Relaxed structures from a DFT study of the C54 TiSi2(001) / about 5 Å of melt-quenched TiN / C54 TiSi2(001) junction

They can include metastable forms and reference structures, such as a clean host or a free molecule. Learned potentials proposed many of the starting structures, and made any amorphous part.

The stack (18 N, 80 Si and 58 Ti atoms), relaxed in r2SCAN under constraints:
156
Lattice="9.515 0 0 4.7149 8.2647 0 0 0 38" pbc="T T F"
Si 3.535 0.671 6.5
Si 8.292 0.671 6.5
Ti 1.179 2.066 6.5
Ti 5.936 2.066 6.5
Si 3.58 3.461 6.5
Si 8.338 3.461 6.5
Si 5.892 4.804 6.5
Si 10.65 4.804 6.5
Ti 3.536 6.199 6.5
Ti 8.294 6.199 6.5
Si 5.937 7.593 6.5
Si 10.695 7.593 6.5
Ti 0 0 8.63
Ti 4.757 0 8.63
Si 2.401 1.395 8.63
Si 7.159 1.395 8.63
Si 4.714 2.738 8.63
Si 9.471 2.738 8.63
Ti 2.357 4.132 8.63
Ti 7.115 4.132 8.63
Si 4.759 5.527 8.63
Si 9.516 5.527 8.63
Si 7.071 6.87 8.63
Si 11.829 6.87 8.63
Ti 2.378 0 10.774
Si 4.809 1.388 10.765
Si 9.548 1.388 10.77
Si 2.346 2.738 10.751
Si 7.068 2.74 10.774
Ti 4.739 4.131 10.8
Ti 9.476 4.142 10.77
Si 7.128 5.54 10.788
Si 11.911 5.531 10.773
Si 4.688 6.859 10.793
Si 9.441 6.868 10.77
Ti 11.861 8.256 10.796
Si 10.734 3.434 12.835
Si 1.151 0.661 12.917
Si 5.931 0.677 12.949
Ti 3.563 2.057 12.859
Ti 8.333 2.094 12.873
Si 8.249 4.841 12.925
Ti 10.666 6.226 12.901
Si 8.335 7.566 12.885
Si 5.964 3.467 12.968
Si 3.52 4.887 12.955
Ti 5.923 6.224 12.979
Si 13.068 7.559 12.97
Si 8.32 0.694 14.937
Si 3.51 3.45 14.875
Si 10.727 4.766 14.933
Si 3.63 0.657 14.999
Si 8.396 3.505 14.958
Si 10.652 7.672 15.035
Ti 10.65 2.123 15.096
Si 6.025 7.732 15.133
Si 5.732 4.77 15.152
Ti 8.253 6.204 15.22
Ti 5.899 2.041 15.265
Ti 12.963 6.228 15.461
N 3.956 1.583 16.531
N 11.409 5.208 16.493
Ti 7.233 3.925 17.115
Ti 2.27 0.67 17.233
N 10.565 2.209 17.18
Ti 9.838 4.149 17.24
N 8.138 5.835 17.154
Ti 7.48 0.28 17.304
Ti 4.444 3.512 17.349
N 6.368 2.139 17.362
Ti 5.803 6.184 17.392
N 13.471 6.97 17.426
Ti 4.979 0.913 18.107
Ti 11.835 5.833 18.22
N 10.729 7.551 18.236
N 5.866 4.481 18.483
N 8.461 3.406 18.64
Ti 8.916 6.651 18.673
N 3.288 0.272 18.885
Ti 9.734 1.934 18.946
N 3.341 3.805 18.941
N 10.215 5.11 19.118
N 8.09 0.827 19.278
Ti 4.32 7.434 19.339
Ti 6.848 2.565 19.372
Ti 4.758 4.731 20.038
N 5.395 1.348 20.139
Ti 3.529 2.057 20.053
N 12.621 6.152 20.235
N 1.476 2.137 20.314
Ti 8.749 4.519 20.324
Ti 6.859 7.892 20.266
Ti 11.379 8.098 20.271
Ti 11.499 4.302 20.375
N 7.922 6.244 20.375
N 6.675 3.74 21.311
Ti 5.647 2.01 22.154
Ti 10.454 2.068 22.206
Ti 12.691 6.186 22.279
Si 3.283 0.591 22.424
Si 7.963 0.645 22.429
Si 8.108 3.327 22.446
Si 3.383 3.463 22.379
Ti 7.944 6.225 22.415
Si 5.498 7.619 22.39
Si 5.541 4.765 22.483
Si 10.27 4.813 22.476
Si 10.311 7.531 22.52
Si 0.813 0.658 24.521
Si 5.571 0.654 24.522
Ti 3.195 2.042 24.544
Si 5.597 3.364 24.525
Si 10.387 3.413 24.518
Si 3.17 4.787 24.518
Si 7.951 4.771 24.542
Ti 5.593 6.19 24.529
Si 12.728 7.587 24.534
Ti 7.961 2.03 24.573
Ti 10.328 6.167 24.609
Si 7.971 7.591 24.574
Si 4.441 1.377 26.683
Si 9.218 1.374 26.679
Si 1.981 2.709 26.69
Si 6.736 2.715 26.694
Ti 4.396 4.106 26.659
Ti 9.161 4.104 26.672
Si 6.81 5.502 26.67
Si 11.586 5.504 26.697
Si 4.339 6.843 26.672
Si 9.091 6.85 26.704
Ti 6.747 8.248 26.69
Ti 11.507 8.247 26.682
Si 2.062 1.373 28.829
Si 6.819 1.373 28.829
Si 4.374 2.716 28.829
Si 9.132 2.716 28.829
Ti 6.775 4.111 28.829
Ti 11.533 4.111 28.829
Si 4.419 5.505 28.829
Si 9.177 5.505 28.829
Si 6.732 6.848 28.829
Si 11.489 6.848 28.829
Ti 9.133 8.243 28.829
Ti 13.89 8.243 28.829
Si 3.195 0.65 30.96
Si 7.953 0.65 30.96
Ti 5.597 2.044 30.96
Ti 10.354 2.044 30.96
Si 3.24 3.439 30.96
Si 7.998 3.439 30.96
Si 5.553 4.782 30.96
Si 10.31 4.782 30.96
Ti 7.954 6.177 30.96
Ti 12.712 6.177 30.96
Si 5.598 7.571 30.96
Si 10.355 7.571 30.96

The stack (18 N, 80 Si and 58 Ti atoms), relaxed in r2SCAN under constraints:
156
Lattice="9.515 0 0 4.7149 8.2647 0 0 0 38" pbc="T T F"
Si 3.535 0.671 6.5
Si 8.292 0.671 6.5
Ti 1.179 2.066 6.5
Ti 5.936 2.066 6.5
Si 3.58 3.461 6.5
Si 8.338 3.461 6.5
Si 5.892 4.804 6.5
Si 10.65 4.804 6.5
Ti 3.536 6.199 6.5
Ti 8.294 6.199 6.5
Si 5.937 7.593 6.5
Si 10.695 7.593 6.5
Ti 0 0 8.63
Ti 4.757 0 8.63
Si 2.401 1.395 8.63
Si 7.159 1.395 8.63
Si 4.714 2.738 8.63
Si 9.471 2.738 8.63
Ti 2.357 4.132 8.63
Ti 7.115 4.132 8.63
Si 4.759 5.527 8.63
Si 9.516 5.527 8.63
Si 7.071 6.87 8.63
Si 11.829 6.87 8.63
Ti 2.375 0 10.766
Si 4.8 1.391 10.76
Si 9.554 1.389 10.762
Si 2.326 2.742 10.758
Si 7.082 2.744 10.766
Ti 4.735 4.138 10.791
Ti 9.495 4.131 10.767
Si 7.141 5.528 10.78
Si 11.907 5.536 10.79
Si 4.663 6.869 10.792
Si 9.456 6.863 10.77
Ti 11.862 8.262 10.811
Si 1.114 0.651 12.894
Si 5.907 0.677 12.946
Ti 3.567 2.085 12.852
Ti 8.324 2.079 12.859
Si 5.973 3.458 12.936
Si 10.741 3.46 12.889
Si 8.26 4.793 12.901
Ti 5.895 6.176 12.911
Ti 10.663 6.189 12.943
Si 8.329 7.571 12.851
Si 3.51 4.84 12.951
Si 13.08 7.589 13.037
Si 3.374 0.725 14.895
Si 3.721 3.483 14.944
Si 8.198 3.454 15.013
Si 8.257 0.893 15.123
Ti 10.622 2.048 15.051
Si 10.691 4.697 15.057
Si 6.099 4.751 15.113
Ti 8.403 6.277 15.056
Si 6.033 7.481 15.1
Si 10.982 7.638 15.065
Ti 5.899 2.009 15.197
Ti 3.719 6.123 15.342
N 2.527 1.438 16.425
N 5.221 7.303 16.687
Ti 4.132 0.249 17.122
Ti 2.355 3.457 17.125
N 8.884 6.449 17.076
N 3.263 5.28 17.202
N 5.668 1.759 17.303
Ti 9.208 4.461 17.31
Ti 6.822 6.084 17.418
Ti 11.056 6.416 17.357
Ti 5.117 3.793 17.457
Ti 7.754 2.182 17.571
N 9.986 2.665 17.671
N 7.298 4.056 17.679
Ti 1.178 0.728 17.796
Ti 4.138 6.654 18.232
N 12.01 7.828 18.562
N 7.417 7.864 18.6
N 5.54 5.257 18.929
N 10.367 5.265 18.921
N 3.251 3.026 18.954
Ti 5.958 0.866 19.127
Ti 8.846 6.577 19.261
N 7.387 2.158 19.707
Ti 10.795 3.315 19.675
Ti 7.144 4.165 19.716
N 1.022 1.069 19.815
Ti 3.138 1.081 20.043
Ti 8.619 0.594 20.082
Ti 6.13 7.05 20.069
Ti 4.043 4.458 20.195
Ti 11.471 6.53 20.268
N 4.046 6.744 20.37
N 9.701 7.896 20.372
N 7.756 5.878 20.773
N 11.802 4.559 21.099
Si 9.249 3.591 21.903
Ti 9.077 6.995 22.086
Ti 6.971 2.643 22.212
Si 6.81 5.484 22.241
Si 2.094 0.149 22.332
Si 6.913 0.091 22.327
Si 4.577 1.476 22.294
Ti 4.493 6.87 22.332
Ti 2.274 2.83 22.372
Si 9.402 1.263 22.474
Si 4.782 4.082 22.478
Si 10.919 5.255 22.494
Si 4.628 0.054 24.405
Si 7.042 4.133 24.442
Ti 11.691 6.883 24.431
Si 9.379 0.023 24.524
Si 2.187 1.367 24.505
Si 6.929 1.355 24.47
Ti 4.589 2.741 24.536
Ti 9.343 2.79 24.49
Si 11.802 4.162 24.516
Si 4.521 5.494 24.49
Si 9.201 5.559 24.473
Ti 6.944 6.9 24.451
Ti 3.413 0.696 26.619
Ti 8.155 0.696 26.622
Si 5.828 2.09 26.632
Si 10.555 2.095 26.617
Si 3.358 3.428 26.648
Si 8.101 3.436 26.614
Ti 5.768 4.829 26.601
Ti 10.507 4.832 26.597
Si 8.175 6.243 26.61
Si 12.921 6.233 26.614
Si 5.723 7.559 26.614
Si 10.454 7.565 26.574
Ti 1.022 0.699 28.759
Ti 5.78 0.699 28.759
Si 3.424 2.094 28.759
Si 8.181 2.094 28.759
Si 5.736 3.437 28.759
Si 10.494 3.437 28.759
Ti 3.38 4.831 28.759
Ti 8.137 4.831 28.759
Si 5.781 6.226 28.759
Si 10.539 6.226 28.759
Si 8.094 7.569 28.759
Si 12.851 7.569 28.759
Si 2.245 0.028 30.889
Si 7.003 0.028 30.889
Si 4.557 1.371 30.889
Si 9.315 1.371 30.889
Ti 2.201 2.765 30.889
Ti 6.959 2.765 30.889
Si 4.602 4.16 30.889
Si 9.36 4.16 30.889
Si 6.915 5.503 30.889
Si 11.672 5.503 30.889
Ti 4.559 6.898 30.889
Ti 9.316 6.898 30.889

The stack (18 N, 80 Si and 58 Ti atoms), relaxed in r2SCAN under constraints:
156
Lattice="9.515 0 0 4.7149 8.2647 0 0 0 38" pbc="T T F"
Si 3.535 0.671 6.5
Si 8.292 0.671 6.5
Ti 1.179 2.066 6.5
Ti 5.936 2.066 6.5
Si 3.58 3.461 6.5
Si 8.338 3.461 6.5
Si 5.892 4.804 6.5
Si 10.65 4.804 6.5
Ti 3.536 6.199 6.5
Ti 8.294 6.199 6.5
Si 5.937 7.593 6.5
Si 10.695 7.593 6.5
Ti 0 0 8.63
Ti 4.757 0 8.63
Si 2.401 1.395 8.63
Si 7.159 1.395 8.63
Si 4.714 2.738 8.63
Si 9.471 2.738 8.63
Ti 2.357 4.132 8.63
Ti 7.115 4.132 8.63
Si 4.759 5.527 8.63
Si 9.516 5.527 8.63
Si 7.071 6.87 8.63
Si 11.829 6.87 8.63
Ti 2.377 0.003 10.792
Ti 7.124 0.005 10.797
Si 4.8 1.397 10.784
Si 9.54 1.404 10.771
Si 2.316 2.744 10.786
Si 7.097 2.722 10.76
Ti 4.735 4.131 10.78
Ti 9.493 4.131 10.789
Si 7.166 5.511 10.773
Si 11.897 5.534 10.764
Si 4.649 6.88 10.755
Si 9.438 6.86 10.768
Ti 5.892 6.232 12.821
Si 1.165 0.732 12.898
Ti 3.557 2.062 12.921
Ti 8.33 2.092 12.924
Si 5.961 3.353 12.859
Si 3.479 4.815 12.902
Si 8.285 4.795 12.941
Ti 10.674 6.209 12.904
Si 8.343 7.577 12.92
Si 13.086 7.613 12.928
Si 5.893 0.668 12.99
Si 10.724 3.482 12.964
Si 5.679 4.786 14.733
Si 6.038 7.599 14.899
Si 3.583 0.61 15.045
Si 8.193 0.755 15.068
Si 3.482 3.507 15.068
Si 10.69 4.839 15.083
Ti 8.217 6.202 15.122
Si 10.784 7.527 15.09
Ti 1.288 1.991 15.154
Si 8.485 3.391 15.208
Ti 3.564 6.2 15.17
Ti 5.992 2.094 15.277
N 6.896 4.245 15.882
N 0.075 0.081 16.075
Ti 5.01 4.275 17.141
N 3.853 5.871 17.089
N 8.288 6.528 17.145
N 5.515 1.81 17.222
N 1.506 2.011 17.265
Ti 3.52 2.096 17.311
Ti 6.892 8.075 17.303
Ti 9.08 1.982 17.364
Ti 9.66 7.877 17.418
Ti 7.958 4.657 17.542
Ti 13.752 7.561 18.047
Ti 12.035 5.627 18.458
N 3.511 3.672 18.731
N 6.331 4.285 18.706
N 3.506 0.538 18.783
N 8.106 0.92 18.813
Ti 6.516 2.202 18.772
Ti 11.028 3.155 18.843
N 5.871 7.254 18.774
N 9.002 3.625 19.01
N 10.588 6.939 18.961
Ti 4.763 4.869 19.865
Ti 9.857 5.335 20.031
N 13.056 6.369 20.047
Ti 6.804 7.997 20.244
Ti 11.912 8.009 20.227
N 5.665 1.442 20.269
N 1.562 1.843 20.336
Ti 9.084 2.009 20.273
Ti 3.642 2.182 20.269
Ti 9.345 7.942 20.317
Ti 7.461 4.479 20.354
N 8.168 6.292 20.469
N 4.462 3.838 21.533
Ti 5.966 1.931 22.226
Ti 3.518 6.045 22.228
Si 8.375 0.583 22.399
Ti 1.272 1.894 22.421
Si 8.391 3.267 22.441
Si 5.958 4.638 22.42
Si 10.65 4.72 22.437
Si 3.566 0.545 22.533
Ti 8.262 6.112 22.512
Si 10.721 7.35 22.468
Si 5.855 7.463 22.589
Si 3.223 3.401 22.703
Si 5.909 0.536 24.535
Si 13.068 7.454 24.539
Si 1.127 0.517 24.643
Ti 8.296 1.905 24.621
Si 5.932 3.276 24.552
Si 10.682 3.326 24.613
Si 8.237 4.631 24.612
Si 3.529 4.735 24.644
Ti 5.908 6.021 24.62
Ti 10.658 6.06 24.642
Ti 3.54 1.923 24.673
Si 8.322 7.462 24.66
Si 7.062 2.591 26.742
Ti 4.738 3.986 26.747
Si 4.673 6.725 26.742
Ti 11.842 8.123 26.731
Si 4.806 1.254 26.755
Si 9.526 1.265 26.757
Si 2.309 2.605 26.765
Ti 9.477 3.991 26.751
Si 7.145 5.383 26.753
Si 11.886 5.393 26.765
Si 9.431 6.725 26.765
Ti 7.087 8.13 26.767
Si 2.391 1.254 28.899
Si 7.149 1.254 28.899
Si 4.703 2.597 28.899
Si 9.461 2.597 28.899
Ti 2.347 3.992 28.899
Ti 7.105 3.992 28.899
Si 4.748 5.386 28.899
Si 9.506 5.386 28.899
Si 7.061 6.729 28.899
Si 11.818 6.729 28.899
Ti 4.705 8.124 28.899
Ti 9.462 8.124 28.899
Si 3.525 0.531 31.03
Si 8.282 0.531 31.03
Ti 1.168 1.925 31.03
Ti 5.926 1.925 31.03
Si 3.57 3.32 31.03
Si 8.327 3.32 31.03
Si 5.882 4.663 31.03
Si 10.64 4.663 31.03
Ti 3.526 6.058 31.03
Ti 8.283 6.058 31.03
Si 5.927 7.452 31.03
Si 10.685 7.452 31.03

One of the parted halves (32 Si and 16 Ti atoms), relaxed in r2SCAN with the first 24 atoms held:
48
Lattice="9.515 0 0 4.7149 8.2647 0 0 0 38" pbc="T T F"
Si 3.535 0.671 6.5
Si 8.292 0.671 6.5
Ti 1.179 2.066 6.5
Ti 5.936 2.066 6.5
Si 3.58 3.461 6.5
Si 8.338 3.461 6.5
Si 5.892 4.804 6.5
Si 10.65 4.804 6.5
Ti 3.536 6.199 6.5
Ti 8.294 6.199 6.5
Si 5.937 7.593 6.5
Si 10.695 7.593 6.5
Ti 0 0 8.63
Ti 4.757 0 8.63
Si 2.401 1.395 8.63
Si 7.159 1.395 8.63
Si 4.714 2.738 8.63
Si 9.471 2.738 8.63
Ti 2.357 4.132 8.63
Ti 7.115 4.132 8.63
Si 4.759 5.527 8.63
Si 9.516 5.527 8.63
Si 7.071 6.87 8.63
Si 11.829 6.87 8.63
Ti 2.379 0.001 10.846
Ti 7.136 0 10.751
Si 4.832 1.375 10.794
Si 9.51 1.416 10.772
Si 2.361 2.716 10.772
Si 7.041 2.757 10.794
Ti 4.737 4.132 10.752
Ti 9.493 4.133 10.846
Si 7.11 5.549 10.773
Si 11.948 5.507 10.794
Si 9.476 6.849 10.773
Si 4.641 6.89 10.794
Si 0.969 0.79 12.908
Ti 3.599 1.966 12.898
Ti 8.273 2.166 12.899
Si 10.903 3.34 12.908
Si 8.083 4.924 12.909
Ti 10.718 6.102 12.898
Ti 5.87 6.295 12.899
Si 8.505 7.473 12.909
Si 6.03 0.56 12.986
Si 5.843 3.572 12.986
Si 3.633 4.683 12.99
Si 12.955 7.714 12.99

One of the parted halves (18 N, 48 Si and 42 Ti atoms), relaxed in r2SCAN with the first 24 atoms held:
108
Lattice="9.515 0 0 4.7149 8.2647 0 0 0 38" pbc="T T F"
Si 2.062 1.373 28.829
Si 6.819 1.373 28.829
Si 4.374 2.716 28.829
Si 9.132 2.716 28.829
Ti 6.775 4.111 28.829
Ti 11.533 4.111 28.829
Si 4.419 5.505 28.829
Si 9.177 5.505 28.829
Si 6.732 6.848 28.829
Si 11.489 6.848 28.829
Ti 9.133 8.243 28.829
Ti 13.89 8.243 28.829
Si 3.195 0.65 30.96
Si 7.953 0.65 30.96
Ti 5.597 2.044 30.96
Ti 10.354 2.044 30.96
Si 3.24 3.439 30.96
Si 7.998 3.439 30.96
Si 5.553 4.782 30.96
Si 10.31 4.782 30.96
Ti 7.954 6.177 30.96
Ti 12.712 6.177 30.96
Si 5.598 7.571 30.96
Si 10.355 7.571 30.96
Si 3.953 3.974 14.1
Si 7.748 0.612 14.592
Si 9.087 3.995 14.667
Si 3.01 1.459 14.866
Si 11.253 4.877 15.064
Si 5.755 4.932 15.188
Si 10.839 7.434 15.204
Si 6.267 7.563 15.183
Ti 9.916 1.692 15.294
Ti 5.512 1.909 15.385
Ti 8.465 6.308 15.451
Ti 3.719 6.483 15.688
N 3.798 1.72 16.521
N 11.92 4.772 16.712
Ti 7.279 3.832 16.877
N 10.278 2.044 17.178
N 6.377 2.08 17.247
Ti 4.166 3.729 17.208
N 8.193 5.741 17.214
Ti 7.533 0.308 17.346
Ti 2.203 0.724 17.314
Ti 9.912 4.105 17.32
Ti 5.947 6.138 17.545
N 4.078 7.041 17.568
Ti 4.951 0.907 18.03
Ti 11.867 5.946 18.319
N 10.749 7.581 18.302
N 5.861 4.386 18.39
N 8.427 3.455 18.58
Ti 8.944 6.67 18.706
N 3.308 0.28 18.884
Ti 9.658 1.961 19.063
N 3.39 3.745 19.053
N 10.242 5.106 19.123
Ti 6.8 2.615 19.216
N 8.08 0.863 19.322
Ti 4.349 7.456 19.468
Ti 4.813 4.702 20.038
N 5.407 1.413 20.081
Ti 3.528 2.034 20.079
N 1.504 2.094 20.333
Ti 8.728 4.523 20.301
N 12.616 6.122 20.25
Ti 6.875 7.915 20.282
Ti 11.357 8.165 20.269
Ti 11.502 4.291 20.386
N 7.939 6.257 20.378
N 6.664 3.789 21.303
Ti 5.649 2.029 22.143
Ti 10.458 2.058 22.218
Ti 12.694 6.171 22.282
Si 3.3 0.594 22.442
Si 7.966 0.646 22.429
Si 8.097 3.319 22.423
Si 3.386 3.449 22.402
Ti 7.948 6.227 22.422
Si 5.49 7.597 22.382
Si 5.537 4.787 22.488
Si 10.258 4.805 22.477
Si 10.318 7.535 22.518
Si 0.81 0.652 24.52
Si 5.574 0.661 24.518
Si 5.596 3.365 24.523
Si 10.387 3.414 24.522
Si 3.165 4.786 24.525
Si 7.951 4.768 24.537
Ti 5.591 6.193 24.535
Si 12.729 7.59 24.533
Ti 3.193 2.04 24.555
Ti 7.961 2.035 24.567
Ti 10.328 6.169 24.607
Si 7.974 7.59 24.58
Si 4.444 1.376 26.686
Si 9.216 1.374 26.677
Si 1.978 2.709 26.694
Si 6.734 2.714 26.692
Ti 4.396 4.106 26.66
Ti 9.158 4.103 26.671
Si 6.812 5.502 26.671
Si 11.583 5.505 26.698
Si 4.336 6.843 26.675
Si 9.093 6.848 26.705
Ti 6.747 8.248 26.691
Ti 11.507 8.246 26.681

One of the parted halves (18 N, 40 Si and 38 Ti atoms), relaxed in r2SCAN with the first 24 atoms held:
96
Lattice="9.515 0 0 4.7149 8.2647 0 0 0 38" pbc="T T F"
Si 3.535 0.671 6.5
Si 8.292 0.671 6.5
Ti 1.179 2.066 6.5
Ti 5.936 2.066 6.5
Si 3.58 3.461 6.5
Si 8.338 3.461 6.5
Si 5.892 4.804 6.5
Si 10.65 4.804 6.5
Ti 3.536 6.199 6.5
Ti 8.294 6.199 6.5
Si 5.937 7.593 6.5
Si 10.695 7.593 6.5
Ti 0 0 8.63
Ti 4.757 0 8.63
Si 2.401 1.395 8.63
Si 7.159 1.395 8.63
Si 4.714 2.738 8.63
Si 9.471 2.738 8.63
Ti 2.357 4.132 8.63
Ti 7.115 4.132 8.63
Si 4.759 5.527 8.63
Si 9.516 5.527 8.63
Si 7.071 6.87 8.63
Si 11.829 6.87 8.63
Ti 2.37 0.002 10.773
Si 4.796 1.389 10.761
Si 9.553 1.386 10.764
Si 2.322 2.742 10.76
Si 7.079 2.747 10.764
Ti 4.732 4.135 10.79
Ti 9.495 4.129 10.773
Si 7.138 5.528 10.78
Si 11.907 5.533 10.789
Si 4.665 6.869 10.789
Si 9.454 6.865 10.769
Ti 11.859 8.263 10.807
Ti 3.569 2.086 12.849
Si 1.105 0.659 12.919
Si 5.912 0.681 12.941
Ti 8.317 2.078 12.852
Si 10.737 3.448 12.905
Si 5.975 3.461 12.94
Si 3.508 4.831 12.946
Si 8.263 4.799 12.907
Ti 5.895 6.174 12.909
Ti 10.664 6.191 12.934
Si 8.329 7.569 12.856
Si 13.087 7.591 13.016
Si 3.383 0.729 14.892
Si 3.715 3.473 14.948
Si 8.188 3.455 15.005
Si 10.677 4.725 15.043
Si 8.236 0.844 15.081
Ti 10.596 2.053 15.134
Si 6.101 4.76 15.122
Ti 8.422 6.272 15.064
Si 6.057 7.472 15.083
Si 10.934 7.62 15.066
Ti 5.901 2.005 15.209
Ti 3.696 6.13 15.312
N 2.544 1.394 16.435
N 5.286 7.325 16.673
Ti 4.157 0.236 17.112
Ti 2.333 3.507 17.09
N 3.259 5.326 17.147
N 8.912 6.448 17.161
N 5.739 1.744 17.275
Ti 9.24 4.465 17.291
Ti 6.855 6.103 17.408
Ti 11.06 6.429 17.384
Ti 7.874 2.159 17.481
N 9.991 2.618 17.504
Ti 5.082 3.789 17.504
N 7.347 4.063 17.716
Ti 1.205 0.741 17.837
Ti 4.147 6.723 18.197
N 7.4 7.813 18.642
N 12.02 7.775 18.651
N 5.522 5.329 18.851
N 3.325 3.163 18.967
N 10.437 5.226 18.972
Ti 6.05 0.911 19.1
Ti 8.879 6.64 19.402
N 7.597 2.09 19.657
Ti 7.052 4.061 19.676
Ti 3.259 1.083 19.78
Ti 11.099 3.513 19.839
Ti 8.875 0.618 19.949
N 1.241 1.265 20.059
Ti 6.157 6.85 20.059
Ti 4.166 4.612 20.167
Ti 11.7 6.335 20.282
N 9.53 8.258 20.337
N 7.675 5.675 20.545
N 4.158 6.857 20.48
N 11.915 4.584 21.108

One of the parted halves (40 Si and 20 Ti atoms), relaxed in r2SCAN with the first 24 atoms held:
60
Lattice="9.515 0 0 4.7149 8.2647 0 0 0 38" pbc="T T F"
Ti 1.022 0.699 28.759
Ti 5.78 0.699 28.759
Si 3.424 2.094 28.759
Si 8.181 2.094 28.759
Si 5.736 3.437 28.759
Si 10.494 3.437 28.759
Ti 3.38 4.831 28.759
Ti 8.137 4.831 28.759
Si 5.781 6.226 28.759
Si 10.539 6.226 28.759
Si 8.094 7.569 28.759
Si 12.851 7.569 28.759
Si 2.245 0.028 30.889
Si 7.003 0.028 30.889
Si 4.557 1.371 30.889
Si 9.315 1.371 30.889
Ti 2.201 2.765 30.889
Ti 6.959 2.765 30.889
Si 4.602 4.16 30.889
Si 9.36 4.16 30.889
Si 6.915 5.503 30.889
Si 11.672 5.503 30.889
Ti 4.559 6.898 30.889
Ti 9.316 6.898 30.889
Si 9.325 1.506 22.298
Si 9.351 4.028 22.299
Si 11.68 5.634 22.298
Si 11.707 8.158 22.298
Si 2.229 0.255 22.354
Si 4.58 1.14 22.356
Ti 6.886 2.693 22.371
Ti 2.273 2.837 22.37
Si 4.58 4.389 22.355
Si 6.931 5.274 22.356
Ti 9.244 6.823 22.37
Ti 4.628 6.971 22.37
Ti 4.58 2.765 24.397
Ti 6.938 6.898 24.398
Si 9.381 0.08 24.471
Si 6.937 1.318 24.471
Si 2.19 1.418 24.501
Ti 9.337 2.765 24.52
Si 6.97 4.113 24.501
Si 11.738 4.211 24.471
Si 9.294 5.451 24.472
Si 4.547 5.551 24.501
Ti 11.695 6.897 24.52
Si 9.327 8.244 24.501
Ti 3.401 0.699 26.619
Ti 8.159 0.699 26.624
Si 5.802 2.103 26.591
Si 10.575 2.098 26.637
Si 3.358 3.428 26.591
Si 8.1 3.432 26.637
Ti 5.758 4.832 26.62
Ti 10.516 4.831 26.624
Si 8.159 6.236 26.591
Si 12.932 6.231 26.637
Si 5.715 7.559 26.591
Si 10.458 7.564 26.637

One of the parted halves (2 N, 40 Si and 20 Ti atoms), relaxed in r2SCAN with the first 24 atoms held:
62
Lattice="9.515 0 0 4.7149 8.2647 0 0 0 38" pbc="T T F"
Si 3.535 0.671 6.5
Si 8.292 0.671 6.5
Ti 1.179 2.066 6.5
Ti 5.936 2.066 6.5
Si 3.58 3.461 6.5
Si 8.338 3.461 6.5
Si 5.892 4.804 6.5
Si 10.65 4.804 6.5
Ti 3.536 6.199 6.5
Ti 8.294 6.199 6.5
Si 5.937 7.593 6.5
Si 10.695 7.593 6.5
Ti 0 0 8.63
Ti 4.757 0 8.63
Si 2.401 1.395 8.63
Si 7.159 1.395 8.63
Si 4.714 2.738 8.63
Si 9.471 2.738 8.63
Ti 2.357 4.132 8.63
Ti 7.115 4.132 8.63
Si 4.759 5.527 8.63
Si 9.516 5.527 8.63
Si 7.071 6.87 8.63
Si 11.829 6.87 8.63
Ti 7.127 0.004 10.769
Si 4.775 1.408 10.787
Si 9.552 1.396 10.77
Si 2.341 2.724 10.786
Si 7.078 2.737 10.77
Ti 4.736 4.137 10.772
Ti 9.503 4.129 10.769
Si 7.15 5.527 10.78
Si 11.9 5.533 10.766
Si 4.68 6.87 10.781
Si 9.445 6.864 10.766
Ti 7.094 8.26 10.772
Si 1.171 0.676 12.898
Si 5.894 0.667 12.919
Ti 8.315 2.066 12.898
Si 5.944 3.457 12.898
Si 10.736 3.466 12.919
Si 3.508 4.829 12.905
Si 8.295 4.765 12.893
Ti 5.916 6.199 12.92
Ti 10.673 6.199 12.907
Si 8.322 7.568 12.904
Si 13.05 7.633 12.893
Ti 3.558 2.066 12.979
Ti 1.209 2.032 15.037
Ti 5.909 2.102 15.037
Si 5.782 4.726 14.994
Ti 8.265 6.081 15.021
Ti 13.084 6.317 15.021
Si 6.052 7.672 14.993
Si 3.616 0.458 15.078
Si 8.14 0.702 15.064
Si 8.494 3.431 15.062
Si 3.502 3.676 15.078
Si 10.684 4.739 15.061
Si 10.664 7.659 15.061
N 7.185 4.226 15.896
N 14.165 8.172 15.896
